Relaxed structures: Pm-3m ScPd3(111) on P63mc AlN(11-20)

2 cells of ScPd3(111) on 2 of AlN(11-20), with [10-1] along [1-100]; the film is strained by +2.4% and −4.2% in the plane and +1.0% along its normal. The learned potential PET-MAD placed the film on the substrate, for up to three pairs of terminations. DFT then relaxed up to 6 Å on each side of the interface, with the rest of the substrate held and the rest of the film rigid, and the same atoms of each slab alone.

The interface (48 Al, 48 N, 36 Pd and 12 Sc atoms), relaxed in r2SCAN+rVV10:
144
Lattice="0 5.3721 0 -9.9436 0 0 0 0 44.8" pbc="T T F"
N -6.837 0.896 7.084
N -1.865 0.896 7.084
N -9.321 4.478 7.085
N -4.349 4.478 7.085
Al -5.074 0.734 7.255
Al -0.103 0.734 7.255
Al -7.559 4.64 7.252
Al -2.587 4.64 7.252
N -9.352 1.79 8.605
Al -7.456 1.804 8.567
N -4.381 1.79 8.605
Al -2.484 1.804 8.567
N -6.867 3.582 8.603
Al -4.971 3.568 8.566
N -1.895 3.582 8.603
Al 0.001 3.568 8.566
N -6.881 0.905 10.16
Al -4.981 0.891 10.179
N -1.909 0.905 10.16
Al -0.009 0.891 10.179
N -9.366 4.468 10.16
Al -7.466 4.482 10.178
N -4.394 4.468 10.16
Al -2.494 4.482 10.178
N -9.361 1.79 11.713
Al -7.466 1.794 11.715
N -4.389 1.79 11.713
Al -2.494 1.794 11.715
N -6.876 3.582 11.712
Al -4.98 3.579 11.714
N -1.904 3.582 11.712
Al -0.009 3.579 11.714
N -6.878 0.895 13.261
Al -4.98 0.895 13.261
N -1.906 0.895 13.261
Al -0.008 0.895 13.261
N -9.364 4.477 13.261
Al -7.466 4.477 13.261
N -4.392 4.477 13.261
Al -2.494 4.477 13.261
N -9.364 1.791 14.812
Al -7.466 1.791 14.812
N -4.392 1.791 14.812
Al -2.494 1.791 14.812
N -6.878 3.581 14.812
Al -4.98 3.581 14.812
N -1.906 3.581 14.812
Al -0.008 3.581 14.812
N -6.878 0.895 16.363
Al -4.98 0.895 16.363
N -1.906 0.895 16.363
Al -0.008 0.895 16.363
N -9.364 4.477 16.363
Al -7.466 4.477 16.363
N -4.392 4.477 16.363
Al -2.494 4.477 16.363
N -9.364 1.791 17.913
Al -7.466 1.791 17.913
N -4.392 1.791 17.913
Al -2.494 1.791 17.913
N -6.878 3.581 17.913
Al -4.98 3.581 17.913
N -1.906 3.581 17.913
Al -0.008 3.581 17.913
N -6.877 0.881 19.457
Al -4.982 0.894 19.461
N -1.904 0.909 19.469
Al -0.006 0.895 19.461
N -9.365 4.474 19.467
Al -7.466 4.463 19.477
N -4.39 4.477 19.465
Al -2.493 4.489 19.472
N -9.361 1.791 20.998
Al -7.467 1.761 21.011
N -4.39 1.794 20.997
Al -2.499 1.831 21.007
N -6.875 3.551 21.026
Al -4.979 3.58 21.02
N -1.906 3.625 21.046
Al -0.002 3.583 21.028
N -6.859 0.816 22.539
Al -4.979 0.897 22.563
Al -0.012 0.893 22.552
N -1.891 0.974 22.577
Al -7.452 4.406 22.618
N -9.337 4.496 22.566
N -4.384 4.502 22.567
Al -2.498 4.572 22.597
Al -7.519 1.683 24.033
N -9.344 1.857 23.97
N -4.311 1.885 23.953
Al -2.501 2.03 24.015
N -6.859 3.447 24.143
Al -9.915 3.597 24.101
Al -4.999 3.576 24.081
N -1.836 3.798 24.169
Pd -4.312 1.445 26.072
Pd -9.281 1.594 26.128
Sc -1.916 5.17 26.063
Pd -6.804 0.377 26.174
Pd -1.81 2.59 26.348
Sc -6.88 3.104 26.302
Pd -4.404 4.191 26.395
Pd -9.345 4.305 26.41
Pd -3.387 0.192 28.503
Pd -0.874 1.398 28.504
Pd -5.859 1.573 28.485
Sc -8.35 0.224 28.626
Sc -3.418 2.821 28.609
Pd -8.405 2.86 28.563
Pd -0.996 4.114 28.578
Pd -5.942 4.26 28.608
Sc -5.031 0.167 30.857
Pd -0.058 0.168 30.858
Pd -7.516 1.51 30.857
Pd -2.545 1.51 30.856
Pd -5.03 2.854 30.858
Sc -0.059 2.853 30.857
Pd -7.516 4.196 30.856
Pd -2.545 4.196 30.857
Pd -6.687 0.168 33.169
Sc -1.716 0.167 33.169
Pd -9.174 1.51 33.168
Pd -4.202 1.51 33.168
Sc -6.688 2.853 33.169
Pd -1.715 2.854 33.169
Pd -9.174 4.196 33.168
Pd -4.202 4.196 33.168
Sc -8.305 0.166 35.487
Pd -3.335 0.168 35.459
Pd -5.819 1.512 35.462
Pd -0.848 1.51 35.463
Pd -8.307 2.854 35.459
Sc -3.333 2.852 35.487
Pd -5.82 4.196 35.463
Pd -0.847 4.198 35.462
Pd -9.905 0.166 37.741
Sc -4.96 0.168 37.684
Pd -7.455 1.498 37.732
Pd -2.482 1.519 37.733
Sc -9.932 2.854 37.684
Pd -4.933 2.852 37.741
Pd -7.454 4.205 37.733
Pd -2.484 4.184 37.732

The strained slab of Pm-3m ScPd3(111) alone (36 Pd and 12 Sc atoms), relaxed in r2SCAN+rVV10:
48
Lattice="0 5.3721 0 -9.9436 0 0 0 0 25.6" pbc="T T F"
Pd -6.833 0.19 7.059
Sc -1.837 0.191 7.145
Pd -9.3 1.53 7.074
Pd -4.328 1.536 7.074
Sc -6.81 2.876 7.145
Pd -1.861 2.876 7.059
Pd -9.299 4.221 7.074
Pd -4.327 4.217 7.074
Sc -8.433 0.19 9.33
Pd -3.448 0.19 9.35
Pd -5.943 1.532 9.347
Pd -0.971 1.535 9.347
Pd -8.42 2.876 9.35
Sc -3.461 2.876 9.33
Pd -5.943 4.22 9.347
Pd -0.971 4.218 9.347
Sc -5.053 0.19 11.645
Pd -0.081 0.19 11.646
Pd -7.539 1.532 11.645
Pd -2.567 1.532 11.644
Pd -5.052 2.877 11.646
Sc -0.081 2.876 11.645
Pd -7.539 4.218 11.644
Pd -2.567 4.219 11.645
Pd -6.71 0.19 13.957
Sc -1.739 0.19 13.956
Pd -9.196 1.532 13.956
Pd -4.224 1.532 13.956
Sc -6.71 2.876 13.956
Pd -1.738 2.877 13.957
Pd -9.196 4.219 13.956
Pd -4.224 4.218 13.956
Pd -3.358 0.19 16.247
Pd -8.329 2.877 16.247
Sc -8.327 0.189 16.274
Pd -5.841 1.535 16.25
Pd -0.87 1.532 16.251
Sc -3.356 2.875 16.274
Pd -5.842 4.218 16.251
Pd -0.87 4.221 16.25
Pd -9.927 0.189 18.528
Sc -4.982 0.191 18.472
Pd -7.478 1.521 18.52
Pd -2.505 1.541 18.521
Pd -4.955 2.875 18.528
Sc -0.01 2.877 18.472
Pd -7.477 4.227 18.521
Pd -2.506 4.207 18.52
